Relaxed crystal structures

CuTe (F-43m), relaxed in r2SCAN:
{"group": "F-43m", "cell": {"a": 5.84}, "sites": [["Cu", "4a", 0, 0, 0], ["Te", "4c", 0.25, 0.25, 0.25]]}

Cu3NiTe8 (R-3), relaxed in r2SCAN:
{"group": "R-3", "cell": {"a": 9.283, "c": 11.52}, "sites": [["Ni", "3a", 0, 0, 0], ["Cu", "9e", 0.5, 0, 0], ["Te", "6c", 0, 0, 0.3795], ["Te", "18f", 0.2415, -0.0049, -0.1194]]}

Cu4NiGa3Te8 (P-4), relaxed in r2SCAN:
{"group": "P-4", "cell": {"a": 5.968, "c": 11.937}, "sites": [["Ni", "1a", 0, 0, 0], ["Ga", "1d", 0.5, 0.5, 0.5], ["Ga", "2g", 0, 0.5, 0.2429], ["Cu", "1b", 0, 0, 0.5], ["Cu", "1c", 0.5, 0.5, 0], ["Cu", "2g", 0, 0.5, 0.7532], ["Te", "4h", 0.2544, 0.2395, 0.1181], ["Te", "4h", 0.2385, 0.2492, 0.6271]]}

Cu4NiIn3Te8 (P-4), relaxed in r2SCAN:
{"group": "P-4", "cell": {"a": 6.138, "c": 12.215}, "sites": [["Ni", "1a", 0, 0, 0], ["In", "1d", 0.5, 0.5, 0.5], ["In", "2g", 0, 0.5, 0.237], ["Cu", "1b", 0, 0, 0.5], ["Cu", "1c", 0.5, 0.5, 0], ["Cu", "2g", 0, 0.5, 0.7588], ["Te", "4h", 0.2671, 0.2289, 0.1098], ["Te", "4h", 0.2167, 0.2501, 0.6299]]}

Cu8NiIn7Te16 (P-4), relaxed in r2SCAN:
{"group": "P-4", "cell": {"a": 8.751, "c": 12.336}, "sites": [["Ni", "1a", 0, 0, 0], ["In", "1c", 0.5, 0.5, 0], ["In", "2g", 0, 0.5, 0.4988], ["In", "4h", 0.2493, 0.2404, 0.2432], ["Cu", "1b", 0, 0, 0.5], ["Cu", "1d", 0.5, 0.5, 0.5], ["Cu", "2g", 0, 0.5, 0.9962], ["Cu", "4h", 0.2427, 0.2501, 0.7546], ["Te", "4h", 0.248, 0.9808, 0.1104], ["Te", "4h", 0.7678, 0.4833, 0.1251], ["Te", "4h", 0.2318, 0.0171, 0.627], ["Te", "4h", 0.7347, 0.5165, 0.6279]]}

Cu4CoIn3Te8 (P-4), relaxed in revTPSS:
{"group": "P-4", "cell": {"a": 6.126, "c": 12.18}, "sites": [["Co", "1a", 0, 0, 0], ["In", "1d", 0.5, 0.5, 0.5], ["In", "2g", 0, 0.5, 0.2369], ["Cu", "1b", 0, 0, 0.5], ["Cu", "1c", 0.5, 0.5, 0], ["Cu", "2g", 0, 0.5, 0.7578], ["Te", "4h", 0.2692, 0.2281, 0.1103], ["Te", "4h", 0.2146, 0.2496, 0.6297]]}

Cu4FeIn3Te8 (P-4), relaxed in r2SCAN:
{"group": "P-4", "cell": {"a": 6.168, "c": 12.332}, "sites": [["Fe", "1a", 0, 0, 0], ["In", "1d", 0.5, 0.5, 0.5], ["In", "2g", 0, 0.5, 0.2427], ["Cu", "1b", 0, 0, 0.5], ["Cu", "1c", 0.5, 0.5, 0], ["Cu", "2g", 0, 0.5, 0.7554], ["Te", "4h", 0.2703, 0.2352, 0.1152], ["Te", "4h", 0.2166, 0.2503, 0.6279]]}

Cu4CdFeIn2Te8 (P-4), relaxed in r2SCAN:
{"group": "P-4", "cell": {"a": 6.158, "c": 12.29}, "sites": [["Fe", "1a", 0, 0, 0], ["Cd", "1d", 0.5, 0.5, 0.5], ["In", "2g", 0, 0.5, 0.248], ["Cu", "1b", 0, 0, 0.5], ["Cu", "1c", 0.5, 0.5, 0], ["Cu", "2g", 0, 0.5, 0.7562], ["Te", "4h", 0.2692, 0.2364, 0.1148], ["Te", "4h", 0.2147, 0.2524, 0.628]]}

Cu4NiGa3Te8 (P2), relaxed in r2SCAN:
{"group": "P2", "cell": {"a": 6.06, "b": 12.016, "c": 5.82, "beta": 90.14}, "sites": [["Ni", "1a", 0, 0.255, 0], ["Cu", "1a", 0, 0.5061, 0], ["Cu", "1d", 0.5, 0.0024, 0.5], ["Cu", "1c", 0.5, 0.7716, 0], ["Cu", "1b", 0, 0.2599, 0.5], ["Ga", "1d", 0.5, 0.5317, 0.5], ["Ga", "1c", 0.5, 0.2553, 0], ["Ga", "1b", 0, 0.7804, 0.5], ["Te", "2e", 0.2376, 0.1302, 0.2477], ["Te", "2e", 0.7539, 0.8987, 0.2291], ["Te", "2e", 0.2414, 0.6444, 0.2303], ["Te", "2e", 0.7525, 0.3896, 0.2592]]}
